Relaxed structures from a DFT study of P substituting for Al at the coincidence interface of Al-terminated θ-CuAl2(001) with two sheets of graphene

They can include metastable forms and reference structures, such as a clean host or a free molecule. Learned potentials proposed many of the starting structures, and made any amorphous part.

A periodic cell (Al63Cu32P), relaxed in r2SCAN+rVV10:
96
Lattice="11.9776 0 0 0 11.9776 0 0 0 9.5793" pbc="T T T"
Al 8.034 0.958 0.001
Al 5.022 2.059 0.001
Al 11.046 8.018 -0.001
Al 3.973 11.008 0
Cu 0.001 0.032 1.187
Cu 5.99 0.012 1.198
Cu 2.942 2.998 1.184
Cu 9.016 2.996 1.188
Cu 0.005 5.937 1.185
Cu 5.998 5.995 1.199
Cu 3.001 8.992 1.202
Cu 8.997 8.985 1.196
Al 3.94 0.957 2.394
Al 9.95 0.966 2.377
Al 6.933 2.052 2.384
Al 5.013 3.953 2.385
Al 2.034 5.025 2.379
Al 8.028 5.034 2.397
Al 3.947 6.939 2.397
Al 9.945 6.936 2.395
Al 0.958 8.008 2.388
Al 6.949 8.035 2.397
Al 5.042 9.942 2.401
Al 11.038 9.926 2.384
Al 2.037 11.022 2.398
Al 8.032 11.028 2.398
Al 0.944 2.011 2.459
Al 10.996 3.934 2.458
Cu 5.988 0.004 3.592
Cu 2.981 2.997 3.587
Cu 8.957 2.984 3.592
Cu 0.004 5.972 3.588
Cu 5.984 5.989 3.591
Cu 2.995 8.978 3.592
Cu 8.989 8.983 3.59
Cu 11.968 11.952 3.591
Al 2.042 0.932 4.789
Al 8.025 0.947 4.791
Al 5.018 2.044 4.789
Al 11.006 2.022 4.788
Al 0.935 3.928 4.789
Al 6.923 3.942 4.786
Al 3.943 5.036 4.784
Al 9.919 5.038 4.787
Al 2.039 6.937 4.788
Al 8.027 6.945 4.787
Al 5.049 8.043 4.788
Al 11.03 8.012 4.789
Al 0.946 9.917 4.787
Al 6.947 9.941 4.789
Al 3.951 11.024 4.79
Al 9.933 11.019 4.787
Cu 5.988 0.005 5.986
Cu 2.979 3 5.988
Cu 8.955 2.986 5.984
Cu 0.005 5.972 5.99
Cu 5.984 5.989 5.985
Cu 2.995 8.978 5.986
Cu 8.988 8.982 5.984
Cu 11.969 11.95 5.983
Al 0.944 2.008 7.115
Al 10.995 3.935 7.117
Al 3.94 0.956 7.18
Al 9.947 0.964 7.193
Al 6.934 2.052 7.193
Al 5.014 3.954 7.188
Al 2.032 5.027 7.205
Al 8.029 5.034 7.181
Al 3.944 6.938 7.181
Al 9.943 6.936 7.18
Al 0.959 8.008 7.189
Al 6.948 8.035 7.178
Al 5.041 9.941 7.178
Al 11.037 9.925 7.191
Al 2.036 11.024 7.179
Al 8.033 11.028 7.178
Cu 5.989 0.013 8.381
Cu 11.976 0.033 8.386
Cu 2.945 2.997 8.391
Cu 9.017 2.995 8.387
Cu 0.004 5.939 8.393
Cu 5.997 5.996 8.375
Cu 3.002 8.993 8.377
Cu 8.998 8.982 8.379
Al 2.075 0.893 9.576
Al 11.175 2.194 9.578
P 0.971 3.961 9.573
Al 6.951 3.951 9.577
Al 3.987 5.057 9.576
Al 9.879 5.071 9.577
Al 2.062 6.982 9.578
Al 8.012 6.967 9.578
Al 5.037 8.031 9.578
Al 0.959 9.947 9.578
Al 6.948 9.941 9.576
Al 9.942 11.029 9.578

A periodic cell (Al63Cu32P), relaxed in r2SCAN+rVV10:
96
Lattice="11.9776 0 0 0 11.9776 0 0 0 9.5793" pbc="T T T"
Al 2.115 0.916 0.048
Al 8.067 0.968 0.033
Al 5.062 2.059 0.027
Al 6.979 3.959 0.029
Al 3.999 5.046 0.047
Al 9.928 5.085 0.044
Al 2.077 6.968 0.046
Al 8.044 6.973 0.04
Al 5.074 8.039 0.043
Al 11.071 8.028 0.025
Al 0.991 9.945 0.026
Al 6.982 9.948 0.035
Al 4.009 11.013 0.04
Al 9.978 11.037 0.032
Al 11.077 2.067 0.09
Cu 0.045 0.031 1.228
Cu 6.038 0.016 1.232
Cu 3.046 2.984 1.223
Cu 9.044 3.014 1.229
Cu 0.018 6.012 1.222
Cu 6.021 6.003 1.238
Cu 3.035 8.986 1.237
Cu 9.027 9.007 1.233
Al 3.997 0.953 2.422
Al 9.968 0.958 2.444
Al 6.994 2.052 2.43
Al 5.089 3.954 2.424
Al 2.059 5.023 2.374
Al 8.06 5.045 2.426
Al 9.97 6.966 2.426
Al 6.983 8.048 2.433
Al 0.985 8.053 2.424
Al 5.082 9.949 2.433
Al 11.064 9.959 2.434
Al 2.075 11.028 2.427
Al 8.063 11.032 2.439
Al 1.003 2.058 2.459
Al 11.075 3.963 2.459
Al 3.983 6.947 2.452
Cu 0.041 0.014 3.627
Cu 6.031 0.014 3.629
Cu 3.047 3.013 3.599
Cu 9.023 3.01 3.628
Cu 0.048 6.01 3.599
Cu 6.032 6.005 3.63
Cu 3.038 8.998 3.629
Cu 9.025 8.999 3.629
Al 2.111 0.94 4.774
Al 8.067 0.965 4.832
Al 5.08 2.053 4.811
Al 11.074 2.064 4.796
Al 1.013 3.978 4.807
Al 6.971 3.957 4.815
Al 3.996 5.049 4.797
Al 9.957 5.081 4.771
Al 2.083 6.959 4.797
Al 8.062 6.97 4.828
Al 11.066 8.043 4.81
Al 5.09 8.056 4.821
Al 0.99 9.942 4.813
Al 6.986 9.952 4.821
Al 4 11.03 4.828
Al 9.977 11.037 4.83
Cu 6.031 0.014 6.025
Cu 3.049 3.007 5.993
Cu 9.004 3.001 6.013
Cu 0.043 6.013 5.993
Cu 6.031 6 6.022
Cu 3.031 8.996 6.021
Cu 9.027 8.999 6.025
Cu 0.033 11.974 6.014
Al 1.037 1.975 7.088
Al 10.989 3.998 7.087
Al 2.146 5.111 7.129
Al 3.977 0.972 7.211
Al 9.969 0.961 7.232
Al 6.968 2.063 7.229
Al 5.053 3.968 7.218
Al 8.065 5.053 7.221
Al 9.987 6.942 7.207
Al 4.023 6.99 7.222
Al 1.001 8.018 7.22
Al 6.982 8.043 7.22
Al 5.077 9.948 7.218
Al 11.076 9.936 7.229
Al 2.08 11.031 7.218
Al 8.068 11.036 7.224
Cu 0.04 0.028 8.414
Cu 6.019 0.02 8.417
Cu 2.965 3.028 8.417
Cu 9.038 3.009 8.413
Cu 0.06 5.932 8.418
Cu 6.028 6 8.418
Cu 3.032 8.998 8.418
Cu 9.031 8.984 8.417
P 0.724 3.69 8.855

A periodic cell (Al63Cu32P), relaxed in r2SCAN+rVV10:
96
Lattice="11.9776 0 0 0 11.9776 0 0 0 9.5793" pbc="T T T"
Al 8.044 0.963 -0.001
Al 5.055 2.077 0
P 1.649 4.638 0.001
Al 5.071 8.056 0
Al 0.981 9.972 0
Al 3.974 11.038 0
Cu 0.006 0.016 1.192
Cu 6 0.023 1.198
Cu 2.985 2.997 1.197
Cu 9.008 2.994 1.194
Cu 0.011 5.974 1.199
Cu 6.022 6.011 1.202
Cu 3.026 9.008 1.205
Cu 9.013 8.99 1.197
Al 9.938 0.944 2.395
Al 3.965 0.973 2.404
Al 0.952 2.033 2.416
Al 6.942 2.062 2.392
Al 11.026 3.933 2.418
Al 5.04 3.97 2.407
Al 8.059 5.04 2.397
Al 3.979 6.964 2.429
Al 9.961 6.951 2.399
Al 0.984 8.032 2.412
Al 6.97 8.048 2.394
Al 11.054 9.932 2.393
Al 5.064 9.957 2.399
Al 2.052 11.046 2.398
Al 8.039 11.028 2.4
Al 2.103 5.087 2.512
Cu 0.006 0 3.588
Cu 6.005 0.014 3.597
Cu 2.998 3.007 3.589
Cu 8.99 2.991 3.588
Cu 0.019 5.982 3.59
Cu 6.027 6.006 3.594
Cu 3.021 9.014 3.596
Cu 9.006 8.99 3.594
Al 2.048 0.962 4.787
Al 8.041 0.957 4.789
Al 11.033 2.043 4.79
Al 5.041 2.06 4.789
Al 0.943 3.929 4.787
Al 6.958 3.956 4.787
Al 9.951 5.03 4.787
Al 3.986 5.055 4.785
Al 8.059 6.949 4.788
Al 2.063 6.979 4.788
Al 11.054 8.031 4.789
Al 5.066 8.052 4.789
Al 0.969 9.942 4.788
Al 6.971 9.959 4.791
Al 9.951 11.025 4.788
Al 3.963 11.051 4.791
Cu 6.006 0.015 5.984
Cu 2.995 3.009 5.985
Cu 8.988 2.992 5.986
Cu 0.018 5.982 5.986
Cu 6.024 6.006 5.982
Cu 3.022 9.015 5.985
Cu 9.006 8.992 5.981
Cu 0.007 11.975 5.985
Al 2.099 5.09 7.066
Al 9.937 0.947 7.176
Al 3.962 0.97 7.173
Al 0.95 2.03 7.154
Al 6.946 2.061 7.185
Al 11.023 3.935 7.158
Al 5.042 3.969 7.165
Al 8.059 5.04 7.179
Al 3.974 6.964 7.151
Al 9.964 6.951 7.176
Al 0.984 8.03 7.165
Al 6.971 8.049 7.181
Al 11.054 9.93 7.181
Al 5.064 9.957 7.184
Al 2.053 11.049 7.181
Al 8.041 11.026 7.18
Cu 0.003 0.016 8.381
Cu 6 0.024 8.381
Cu 2.985 2.999 8.376
Cu 9.007 2.993 8.383
Cu 0.014 5.974 8.378
Cu 6.022 6.011 8.373
Cu 3.027 9.011 8.376
Cu 9.015 8.987 8.379
Al 2.067 0.932 9.573
Al 11.078 2.089 9.576
Al 6.981 3.962 9.577
Al 4.092 5.032 9.576
Al 9.926 5.056 9.575
Al 8.048 6.963 9.577
Al 2.046 7.081 9.578
Al 11.068 8.046 9.578
Al 6.966 9.954 9.577
Al 9.951 11.034 9.578

A periodic cell (Al59C80Cu30P), relaxed in r2SCAN+rVV10 with the first 58 atoms held:
170
Lattice="5.9905 5.9905 0 -11.981 5.9905 0 -0.4196 -0.4196 19.7198" pbc="T T T"
C -1.664 1.918 14.944
C -3.055 2.309 14.935
C 0.729 2.502 14.941
C -0.66 2.914 14.92
C -5.859 3.106 14.927
C -7.25 3.51 14.918
C -1.061 4.307 14.917
C -2.451 4.716 14.936
C -7.655 4.902 14.927
C -9.041 5.315 14.938
C -0.06 5.302 14.94
C -5.254 5.507 14.93
C 3.722 5.499 14.941
C 2.335 5.91 14.925
C -2.864 6.102 14.932
C -4.254 6.506 14.918
C -9.45 6.704 14.92
C -10.842 7.105 14.925
C 1.934 7.302 14.92
C -8.452 7.706 14.935
C 0.545 7.71 14.938
C -4.659 7.897 14.932
C -6.044 8.309 14.936
C -2.257 8.504 14.942
C -8.843 9.097 14.944
C -6.454 9.7 14.917
C -7.846 10.1 14.92
C -5.459 10.701 14.94
C -1.261 0.516 14.996
C 1.737 3.51 14.996
C -3.456 3.708 14.985
C -4.858 4.113 14.963
C 1.332 4.911 14.953
C -6.648 5.902 14.963
C -11.84 6.102 14.953
C -0.46 6.701 14.998
C -1.862 7.109 14.981
C -7.053 7.305 14.985
C -3.652 8.898 14.981
C -4.059 10.301 14.998
Cu -1.098 0.675 17.244
Cu 1.895 3.673 17.244
Cu -3.961 3.789 17.232
Cu -6.971 6.799 17.232
Cu -0.973 6.787 17.231
Cu -3.974 9.788 17.231
Al -3.086 1.701 18.49
Al -6.033 2.825 18.484
Al -0.11 2.755 18.494
Al -7.935 4.728 18.484
Al -1.942 4.727 18.487
Al 3.975 4.66 18.494
Al -10.982 5.792 18.486
Al -4.933 5.828 18.483
Al 1.022 5.769 18.486
Al -9.06 7.675 18.49
Al -3.03 7.73 18.478
Al -6.034 8.819 18.487
Al 1.43 2.11 1.112
Al -1.544 3.204 1.105
Al -5.635 5.129 1.08
Al 0.346 5.111 1.107
Al -8.639 6.236 1.09
Al -2.639 6.234 1.084
Al 3.336 6.199 1.128
Al -4.532 8.131 1.097
Al 1.463 8.118 1.081
Al -7.549 9.213 1.108
Al -1.541 9.223 1.101
Al -5.638 11.113 1.114
Cu -0.604 1.16 2.337
Cu -3.59 4.174 2.268
Cu 2.393 4.154 2.324
Cu -6.585 7.18 2.272
Cu -0.587 7.169 2.27
Cu -3.597 10.178 2.295
Al -5.642 3.229 3.431
Al -1.546 5.124 3.442
Al -4.548 6.215 3.441
Al -2.635 8.133 3.443
Al -2.624 2.13 3.482
Al 0.364 3.193 3.504
Al 4.412 5.145 3.538
Al -7.575 5.168 3.469
Al -10.553 6.202 3.508
Al 1.441 6.204 3.471
Al -8.637 8.105 3.487
Al -5.635 9.217 3.473
Cu -3.59 4.168 4.636
Cu -0.609 7.175 4.645
Cu 2.368 4.167 4.735
Cu -6.569 7.163 4.666
Cu -3.6 10.146 4.695
Cu -0.587 1.187 4.764
Al -4.563 2.143 5.8
Al -1.559 3.253 5.843
Al -5.631 5.122 5.78
Al 0.317 5.155 5.823
Al -2.621 6.185 5.802
Al -4.521 8.087 5.802
Al -7.516 9.238 5.779
Al -1.518 9.232 5.786
Al 1.48 2.095 5.858
Al -8.602 6.214 5.854
Al 3.32 6.237 5.866
Al -5.588 11.173 5.963
Cu -3.611 4.195 7.055
Cu -6.586 7.176 7.126
Cu -0.644 7.217 7.078
Cu -3.535 10.191 7.117
Cu -0.604 1.244 7.248
Cu 2.311 4.181 7.226
Al -7.367 5 8.035
Al -2.734 2.148 8.103
Al -5.538 3.153 8.143
Al 4.456 5.118 8.108
Al -4.573 6.205 8.083
Al 1.411 6.332 8.095
Al -2.717 8.13 8.053
Al -5.585 9.272 8.069
Al -0.101 3.743 8.184
P 1.434 2.014 8.32
Al -1.932 5.505 8.342
Al -8.207 8.445 8.306
C -1.361 0.58 11.623
C 1.035 1.178 11.626
C -0.357 1.583 11.624
C 2.037 2.182 11.636
C -3.158 2.376 11.62
C -4.552 2.782 11.621
C -0.761 2.975 11.622
C -2.155 3.379 11.62
C -7.352 3.575 11.631
C 1.635 3.574 11.638
C 0.242 3.979 11.63
C -4.957 4.175 11.63
C 4.03 4.175 11.625
C -6.349 4.578 11.633
C 2.637 4.578 11.631
C -2.56 4.772 11.621
C -3.953 5.177 11.627
C 5.034 5.178 11.619
C -9.149 5.372 11.612
C -0.162 5.372 11.63
C -10.542 5.777 11.612
C -1.555 5.777 11.623
C -6.753 5.97 11.625
C 2.234 5.971 11.625
C -8.146 6.374 11.615
C 0.841 6.375 11.623
C -4.357 6.57 11.628
C -5.749 6.974 11.623
C 3.237 6.974 11.624
C -1.961 7.171 11.633
C -3.353 7.574 11.633
C -8.552 7.768 11.62
C 0.435 7.769 11.622
C -0.958 8.174 11.629
C -6.153 8.367 11.616
C -7.546 8.772 11.617
C -3.757 8.966 11.624
C -5.15 9.371 11.611
C -2.754 9.97 11.622
C -5.554 10.765 11.611
Cu -1.04 0.729 19.632
Cu 1.953 3.729 19.63
Cu -3.995 3.765 19.601
Cu -6.997 6.764 19.599
Cu -1.002 6.76 19.601
Cu -3.999 9.757 19.609

A periodic cell (Al60C80Cu30), relaxed in r2SCAN+rVV10 with the first 58 atoms held:
170
Lattice="5.9905 5.9905 0 -11.981 5.9905 0 -0.4196 -0.4196 19.7198" pbc="T T T"
C -1.664 1.918 14.944
C -3.055 2.309 14.935
C 0.729 2.502 14.941
C -0.66 2.914 14.92
C -5.859 3.106 14.927
C -7.25 3.51 14.918
C -1.061 4.307 14.917
C -2.451 4.716 14.936
C -7.655 4.902 14.927
C -9.041 5.315 14.938
C -0.06 5.302 14.94
C -5.254 5.507 14.93
C 3.722 5.499 14.941
C 2.335 5.91 14.925
C -2.864 6.102 14.932
C -4.254 6.506 14.918
C -9.45 6.704 14.92
C -10.842 7.105 14.925
C 1.934 7.302 14.92
C -8.452 7.706 14.935
C 0.545 7.71 14.938
C -4.659 7.897 14.932
C -6.044 8.309 14.936
C -2.257 8.504 14.942
C -8.843 9.097 14.944
C -6.454 9.7 14.917
C -7.846 10.1 14.92
C -5.459 10.701 14.94
C -1.261 0.516 14.996
C 1.737 3.51 14.996
C -3.456 3.708 14.985
C -4.858 4.113 14.963
C 1.332 4.911 14.953
C -6.648 5.902 14.963
C -11.84 6.102 14.953
C -0.46 6.701 14.998
C -1.862 7.109 14.981
C -7.053 7.305 14.985
C -3.652 8.898 14.981
C -4.059 10.301 14.998
Cu -1.098 0.675 17.244
Cu 1.895 3.673 17.244
Cu -3.961 3.789 17.232
Cu -6.971 6.799 17.232
Cu -0.973 6.787 17.231
Cu -3.974 9.788 17.231
Al -3.086 1.701 18.49
Al -6.033 2.825 18.484
Al -0.11 2.755 18.494
Al -7.935 4.728 18.484
Al -1.942 4.727 18.487
Al 3.975 4.66 18.494
Al -10.982 5.792 18.486
Al -4.933 5.828 18.483
Al 1.022 5.769 18.486
Al -9.06 7.675 18.49
Al -3.03 7.73 18.478
Al -6.034 8.819 18.487
Al 1.436 2.109 1.109
Al -1.547 3.215 1.099
Al -5.63 5.134 1.089
Al 0.34 5.121 1.11
Al -8.628 6.226 1.101
Al -2.637 6.23 1.102
Al 3.327 6.206 1.109
Al -4.53 8.125 1.101
Al 1.457 8.124 1.102
Al -7.543 9.212 1.099
Al -1.533 9.225 1.109
Al -5.643 11.103 1.109
Cu -0.609 1.169 2.294
Cu -3.588 4.179 2.286
Cu 2.388 4.163 2.295
Cu -6.582 7.173 2.285
Cu -0.592 7.174 2.292
Cu -3.587 10.169 2.292
Al -2.631 2.142 3.474
Al -5.621 3.211 3.478
Al 0.36 3.202 3.483
Al -7.549 5.141 3.477
Al -1.559 5.142 3.478
Al 4.423 5.132 3.482
Al -10.549 6.202 3.477
Al -4.554 6.207 3.469
Al 1.432 6.202 3.478
Al -8.62 8.131 3.474
Al -2.625 8.136 3.476
Al -5.62 9.201 3.476
Cu -0.598 1.173 4.689
Cu -3.59 4.174 4.681
Cu 2.393 4.172 4.69
Cu -6.588 7.171 4.681
Cu -0.598 7.171 4.691
Cu -3.59 10.163 4.69
Al -4.539 2.126 5.845
Al 1.451 2.125 5.848
Al -1.538 3.226 5.839
Al -5.645 5.119 5.832
Al 0.345 5.124 5.849
Al -8.637 6.222 5.844
Al -2.649 6.22 5.845
Al 3.344 6.222 5.849
Al -4.541 8.113 5.844
Al -7.533 9.22 5.84
Al -5.64 11.108 5.847
Al -1.542 9.216 5.853
Cu -0.592 1.177 7.14
Cu -3.591 4.171 7.128
Cu 2.397 4.18 7.14
Cu -6.593 7.17 7.13
Cu -0.602 7.171 7.146
Cu -3.59 10.159 7.142
Al -2.662 2.106 8.097
Al -5.665 3.257 8.097
Al 0.324 3.255 8.099
Al -7.506 5.098 8.097
Al -1.519 5.092 8.097
Al 4.477 5.093 8.098
Al -10.49 6.248 8.096
Al -4.541 6.22 8.104
Al 1.485 6.262 8.095
Al -8.663 8.099 8.096
Al -2.703 8.062 8.089
Al -5.668 9.239 8.098
C -0.254 1.378 11.615
C -1.646 1.783 11.617
C 0.75 2.382 11.616
C -4.446 2.577 11.618
C -5.84 2.982 11.615
C -2.05 3.177 11.618
C -3.443 3.581 11.617
C 0.345 3.775 11.618
C -1.047 4.179 11.621
C -6.244 4.374 11.621
C 2.741 4.374 11.614
C -7.637 4.779 11.616
C 1.349 4.778 11.615
C -3.848 4.973 11.616
C -5.241 5.377 11.617
C 3.745 5.378 11.615
C -10.437 5.573 11.615
C -1.452 5.572 11.615
C -11.831 5.977 11.616
C -2.845 5.977 11.618
C -8.041 6.172 11.617
C 0.945 6.172 11.614
C -9.434 6.576 11.621
C -0.449 6.577 11.614
C -5.645 6.771 11.616
C 3.34 6.771 11.621
C -7.038 7.175 11.617
C 1.948 7.175 11.621
C -3.249 7.369 11.62
C -4.642 7.773 11.619
C -9.838 7.968 11.621
C -0.852 7.968 11.613
C -2.246 8.372 11.613
C -7.442 8.568 11.617
C -8.836 8.972 11.616
C -5.046 9.167 11.615
C -6.439 9.571 11.62
C -2.65 9.766 11.613
C -4.042 10.17 11.615
C -6.843 10.963 11.619
Cu -1.041 0.731 19.618
Cu 1.95 3.729 19.619
Cu -3.998 3.766 19.607
Cu -6.995 6.763 19.606
Cu -1.005 6.763 19.612
Cu -3.997 9.755 19.612

A periodic cell (Al59C80Cu30P), relaxed in r2SCAN+rVV10 with the first 58 atoms held:
170
Lattice="5.9905 5.9905 0 -11.981 5.9905 0 -0.4196 -0.4196 19.7198" pbc="T T T"
C -1.664 1.918 14.944
C -3.055 2.309 14.935
C 0.729 2.502 14.941
C -0.66 2.914 14.92
C -5.859 3.106 14.927
C -7.25 3.51 14.918
C -1.061 4.307 14.917
C -2.451 4.716 14.936
C -7.655 4.902 14.927
C -9.041 5.315 14.938
C -0.06 5.302 14.94
C -5.254 5.507 14.93
C 3.722 5.499 14.941
C 2.335 5.91 14.925
C -2.864 6.102 14.932
C -4.254 6.506 14.918
C -9.45 6.704 14.92
C -10.842 7.105 14.925
C 1.934 7.302 14.92
C -8.452 7.706 14.935
C 0.545 7.71 14.938
C -4.659 7.897 14.932
C -6.044 8.309 14.936
C -2.257 8.504 14.942
C -8.843 9.097 14.944
C -6.454 9.7 14.917
C -7.846 10.1 14.92
C -5.459 10.701 14.94
C -1.261 0.516 14.996
C 1.737 3.51 14.996
C -3.456 3.708 14.985
C -4.858 4.113 14.963
C 1.332 4.911 14.953
C -6.648 5.902 14.963
C -11.84 6.102 14.953
C -0.46 6.701 14.998
C -1.862 7.109 14.981
C -7.053 7.305 14.985
C -3.652 8.898 14.981
C -4.059 10.301 14.998
Cu -1.098 0.675 17.244
Cu 1.895 3.673 17.244
Cu -3.961 3.789 17.232
Cu -6.971 6.799 17.232
Cu -0.973 6.787 17.231
Cu -3.974 9.788 17.231
Al -3.086 1.701 18.49
Al -6.033 2.825 18.484
Al -0.11 2.755 18.494
Al -7.935 4.728 18.484
Al -1.942 4.727 18.487
Al 3.975 4.66 18.494
Al -10.982 5.792 18.486
Al -4.933 5.828 18.483
Al 1.022 5.769 18.486
Al -9.06 7.675 18.49
Al -3.03 7.73 18.478
Al -6.034 8.819 18.487
Al 1.445 2.103 1.093
Al -1.556 3.219 1.101
Al -5.616 5.135 1.091
Al 0.338 5.124 1.108
Al -8.616 6.225 1.095
Al -2.633 6.225 1.104
Al 3.326 6.209 1.086
Al -4.519 8.116 1.087
Al 1.457 8.131 1.113
Al -7.54 9.208 1.09
Al -1.528 9.222 1.112
Al -5.642 11.097 1.097
Cu -0.608 1.167 2.277
Cu -3.589 4.18 2.324
Cu 2.392 4.165 2.274
Cu -6.568 7.163 2.287
Cu -0.591 7.176 2.313
Cu -3.573 10.168 2.274
Al 0.357 3.214 3.45
Al 4.446 5.109 3.435
Al -10.531 6.211 3.444
Al -8.61 8.122 3.449
Al -2.634 2.146 3.48
Al -5.596 3.2 3.524
Al -7.52 5.122 3.468
Al -1.558 5.144 3.491
Al -4.543 6.206 3.492
Al 1.448 6.209 3.467
Al -2.638 8.118 3.48
Al -5.588 9.176 3.466
Cu -0.592 1.171 4.646
Cu 2.412 4.159 4.647
Cu -0.588 7.142 4.72
Cu -6.588 7.157 4.686
Cu -3.586 10.184 4.665
Cu -3.564 4.187 4.75
Al -4.508 2.1 5.847
Al 1.434 2.147 5.802
Al -1.5 3.206 5.842
Al 0.396 5.09 5.814
Al -8.646 6.243 5.801
Al 3.373 6.194 5.806
Al -2.663 6.254 5.844
Al -4.533 8.146 5.844
Al -7.509 9.23 5.783
Al -1.514 9.224 5.772
Al -5.63 11.112 5.793
Al -5.578 5.16 5.939
Cu -0.561 1.157 7.073
Cu 2.466 4.132 7.076
Cu -6.551 7.209 7.104
Cu -3.577 10.164 7.121
Cu -3.518 4.168 7.227
Cu -0.583 7.079 7.205
Al -5.734 9.343 8.043
Al -2.632 2.038 8.096
Al -5.628 3.219 8.096
Al -7.462 5.162 8.059
Al 4.416 5.188 8.127
Al -10.507 6.2 8.079
Al 1.564 6.18 8.09
Al -8.589 8.06 8.068
Al -1.012 4.686 8.162
Al 0.751 2.858 8.324
P -2.762 6.194 8.307
Al -2.316 8.529 8.281
C -1.255 0.465 11.645
C -3.052 2.262 11.634
C -4.445 2.666 11.626
C -2.049 3.266 11.641
C -7.244 3.461 11.638
C -4.849 4.06 11.625
C -6.242 4.464 11.63
C 2.744 4.464 11.643
C -2.453 4.659 11.639
C -3.845 5.063 11.627
C -9.042 5.257 11.622
C -10.436 5.662 11.626
C -1.45 5.662 11.649
C -6.645 5.856 11.617
C 2.34 5.856 11.641
C -8.039 6.261 11.617
C 0.947 6.261 11.638
C -4.25 6.455 11.623
C -5.642 6.859 11.612
C 3.343 6.859 11.643
C -10.84 7.056 11.643
C -1.854 7.054 11.647
C -3.247 7.458 11.635
C -8.444 7.654 11.625
C 0.543 7.653 11.633
C -9.837 8.058 11.647
C -0.851 8.058 11.641
C -6.048 8.252 11.611
C -7.441 8.657 11.62
C -3.651 8.851 11.626
C -5.045 9.256 11.615
C -2.647 9.855 11.63
C -7.845 10.05 11.631
C -5.449 10.649 11.627
C -6.841 11.053 11.634
C -0.252 1.469 11.65
C -0.656 2.861 11.657
C 1.74 3.461 11.655
C 0.347 3.865 11.662
C -0.057 5.257 11.653
Cu -1.04 0.732 19.612
Cu 1.948 3.732 19.61
Cu -3.998 3.768 19.616
Cu -6.992 6.762 19.602
Cu -1.003 6.765 19.62
Cu -3.994 9.754 19.601
